Relaxed structures: In0.125Al0.875Sb/AlAs0.5Sb0.5 on GaSb(001)

Each layer is strained to the substrate's lattice, and an alloy is one quasirandom cell.

A superlattice of the two layers (Al44As14In4Sb34), relaxed in r2SCAN:
96
Lattice="8.6394 0 0 0 8.6394 0 0 0 36.0369" pbc="T T T"
Al 0.019 4.326 0.669
In 8.633 8.635 0.738
Al 4.321 0.092 0.783
Al 4.3 4.227 0.759
Sb 6.501 4.387 2.24
Sb 2.136 4.302 2.324
Sb 2.23 0.019 2.415
Sb 6.401 8.574 2.379
Al 6.467 6.443 3.928
Al 2.172 6.459 3.916
Al 2.148 2.182 3.952
In 6.495 2.199 3.965
Sb 0.003 6.473 5.489
Sb 4.317 6.463 5.506
Sb 0.089 2.164 5.614
Sb 4.235 2.172 5.587
Al 0.013 4.347 7.114
Al 4.308 4.336 7.101
Al 0.011 8.611 7.108
Al 4.309 8.62 7.095
Sb 2.173 4.333 8.667
Sb 6.467 4.323 8.651
Sb 2.163 8.626 8.681
Sb 6.476 8.635 8.665
Al 2.176 2.173 10.224
Al 6.464 2.17 10.229
Al 2.176 6.468 10.227
Al 6.461 6.469 10.231
Sb 0.012 6.395 11.74
Sb 0.005 2.244 11.756
Sb 4.315 2.163 11.829
Sb 4.304 6.477 11.809
Al 0.019 4.331 13.401
Al 4.305 4.334 13.393
In 0.038 8.63 13.396
Al 4.287 8.625 13.38
Sb 6.478 4.406 14.924
Sb 2.168 4.323 15.005
Sb 6.39 8.546 14.958
Sb 2.256 8.638 15.093
Al 2.19 2.184 16.612
In 6.446 2.154 16.568
Al 2.177 6.457 16.624
Al 6.466 6.482 16.588
Sb 0.062 2.144 18.187
Sb 4.339 6.477 18.195
Sb 8.624 6.493 18.156
Sb 4.254 2.164 18.279
Al 8.551 4.312 19.694
Al 0.005 0.005 19.756
Al 4.421 4.34 19.772
Al 4.315 8.62 19.799
As 2.138 -0.001 21.13
As 6.499 0.009 21.099
As 6.512 4.306 21.136
Sb 2.139 4.328 21.182
Al 6.569 6.493 22.423
Al 6.497 2.139 22.473
Al 2.149 2.037 22.579
Al 2.052 6.611 22.56
As 4.359 2.11 23.847
As 8.605 2.121 23.856
Sb 4.353 6.509 23.926
As 8.588 6.522 23.887
Al 8.624 4.31 25.145
Al 8.529 0.017 25.251
Al 4.328 4.171 25.257
Al 4.445 0.13 25.364
Sb 2.129 0.04 26.742
As 6.527 0.053 26.736
Sb 2.119 4.273 26.748
Sb 6.515 4.286 26.76
Al 6.491 6.619 28.121
Al 6.599 2.039 28.241
Al 2.155 6.484 28.241
Al 2.021 2.147 28.36
Sb 4.353 2.114 29.716
As 8.585 2.111 29.748
Sb 4.366 6.532 29.729
Sb 8.598 6.512 29.744
Al 8.508 4.194 31.12
Al 8.622 0.111 31.247
Al 4.469 4.312 31.19
Al 4.329 0.016 31.349
Sb 2.151 4.286 32.528
As 6.514 0.035 32.648
As 2.12 0.052 32.619
As 6.507 4.281 32.613
Al 6.582 6.47 33.901
Al 2.044 6.565 33.92
Al 6.479 2.165 34.013
Al 2.166 2.096 34.06
As 8.632 2.239 35.325
As 8.638 6.405 35.297
Sb 4.309 6.492 35.343
As 4.332 2.146 35.393
